Relaxed structures: Fm-3m Ir(110) on Pnma YScO3(100)

4 cells of Ir(110) on 1 of YScO3(100), with [1-10] along [001]; the film is strained by +2.9% and −0.1% in the plane and −0.7% along its normal. The learned potential PET-MAD placed the film on the substrate, for up to three pairs of terminations. DFT then relaxed up to 6 Å on each side of the interface, with the rest of the substrate held and the rest of the film rigid, and the same atoms of each slab alone.

The interface (Ir36O42Sc14Y14), relaxed in r2SCAN+rVV10:
106
Lattice="5.4169 0 0 0 7.8883 0 0 0 44.8" pbc="T T F"
O 3.432 0.138 6.871
O 3.432 3.809 6.87
O 0.574 1.974 7.318
Y 2.796 5.918 7.544
Sc 5.248 0.116 7.728
Sc 5.247 3.831 7.727
Y 2.654 1.975 7.882
O 4.911 5.918 7.881
O 1.573 4.487 8.826
O 1.574 7.346 8.826
O 4.4 0.506 9.475
O 4.399 3.435 9.474
O 1.989 1.973 10.149
Y 0.148 5.917 10.142
Sc 2.673 0.02 10.511
Sc 2.672 3.925 10.512
O 3.386 5.917 10.758
Y 5.303 1.973 10.902
O 1.044 4.484 11.657
O 1.046 7.349 11.657
O 3.734 0.532 12.268
O 3.734 3.413 12.268
O 0.702 1.972 13.044
Y 2.606 5.916 13.006
Sc 0 0 13.37
Sc 0 3.944 13.37
Y 2.811 1.972 13.733
O 4.715 5.916 13.696
O 1.683 4.476 14.471
O 1.683 7.357 14.471
O 4.392 0.532 15.125
O 4.392 3.413 15.125
O 2.006 1.972 15.901
Y 0.102 5.916 15.863
Sc 2.708 0 16.227
Sc 2.708 3.944 16.227
Y 5.314 1.972 16.591
O 3.41 5.916 16.553
O 1.025 4.476 17.329
O 1.025 7.357 17.329
O 3.734 0.532 17.983
O 3.734 3.413 17.983
Y 2.606 5.916 18.721
O 0.702 1.972 18.759
Sc 0 0 19.084
Sc 0 3.944 19.084
Y 2.811 1.972 19.448
O 4.715 5.916 19.41
O 1.683 4.476 20.186
O 1.683 7.357 20.186
O 4.369 0.553 20.801
O 4.378 3.435 20.82
Y 0.119 5.891 21.567
O 2.028 1.974 21.665
Sc 2.71 3.945 21.935
Sc 2.729 7.873 21.929
Y 5.287 1.999 22.298
O 3.434 5.91 22.282
O 1.038 7.319 23.019
O 1.036 4.477 23.071
O 3.845 0.545 23.605
O 3.81 3.459 23.663
O 0.596 1.956 24.437
Y 2.664 5.818 24.426
Sc 0.068 7.854 24.747
Sc 0.017 3.953 24.908
Y 2.709 1.941 24.963
O 4.719 5.981 25.294
O 1.959 7.632 25.506
O 1.911 4.081 25.614
Ir 4.536 6.958 27.328
Ir 4.499 3.044 27.416
Ir 1.778 3.107 27.417
Ir 1.829 6.978 27.407
Ir 0.441 1.119 28.587
Ir 3.158 1.085 28.59
Ir 3.166 5.021 28.63
Ir 0.436 5.062 28.64
Ir 4.505 7.004 29.947
Ir 1.8 3.074 29.999
Ir 1.797 7.023 29.989
Ir 4.503 3.059 30.051
Ir 0.447 1.081 31.327
Ir 3.151 1.077 31.328
Ir 0.446 5.044 31.343
Ir 3.152 5.043 31.343
Ir 1.798 3.065 32.687
Ir 4.507 3.065 32.687
Ir 1.798 7.009 32.687
Ir 4.507 7.009 32.687
Ir 0.444 1.092 34.002
Ir 3.153 1.092 34.002
Ir 0.444 5.036 34.002
Ir 3.153 5.036 34.002
Ir 1.8 3.065 35.367
Ir 4.508 3.065 35.367
Ir 1.8 7.009 35.367
Ir 4.508 7.009 35.367
Ir 0.448 1.092 36.771
Ir 3.157 1.092 36.771
Ir 0.448 5.036 36.771
Ir 3.157 5.036 36.771
Ir 1.803 3.063 37.93
Ir 4.512 3.063 37.93
Ir 1.803 7.007 37.93
Ir 4.512 7.007 37.93

The strained slab of Fm-3m Ir(110) alone (Ir36), relaxed in r2SCAN+rVV10:
36
Lattice="5.4169 0 0 0 7.8883 0 0 0 24" pbc="T T F"
Ir 1.79 3.044 6.779
Ir 4.499 3.044 6.779
Ir 1.79 6.988 6.779
Ir 4.499 6.988 6.779
Ir 0.436 1.072 7.922
Ir 3.144 1.072 7.921
Ir 0.436 5.016 7.921
Ir 3.144 5.016 7.921
Ir 1.79 3.044 9.345
Ir 4.499 3.044 9.345
Ir 1.79 6.988 9.345
Ir 4.499 6.988 9.345
Ir 0.436 1.072 10.663
Ir 3.144 1.072 10.663
Ir 0.436 5.016 10.663
Ir 3.144 5.016 10.663
Ir 1.79 3.044 12.005
Ir 4.499 3.044 12.005
Ir 1.79 6.988 12.005
Ir 4.499 6.988 12.005
Ir 0.436 1.072 13.321
Ir 3.145 1.072 13.321
Ir 0.436 5.016 13.321
Ir 3.145 5.016 13.321
Ir 1.791 3.045 14.686
Ir 4.5 3.045 14.686
Ir 1.791 6.989 14.686
Ir 4.5 6.989 14.686
Ir 0.44 1.072 16.09
Ir 3.149 1.072 16.09
Ir 0.44 5.016 16.09
Ir 3.149 5.016 16.09
Ir 1.795 3.043 17.249
Ir 4.504 3.043 17.249
Ir 1.795 6.987 17.249
Ir 4.504 6.987 17.249
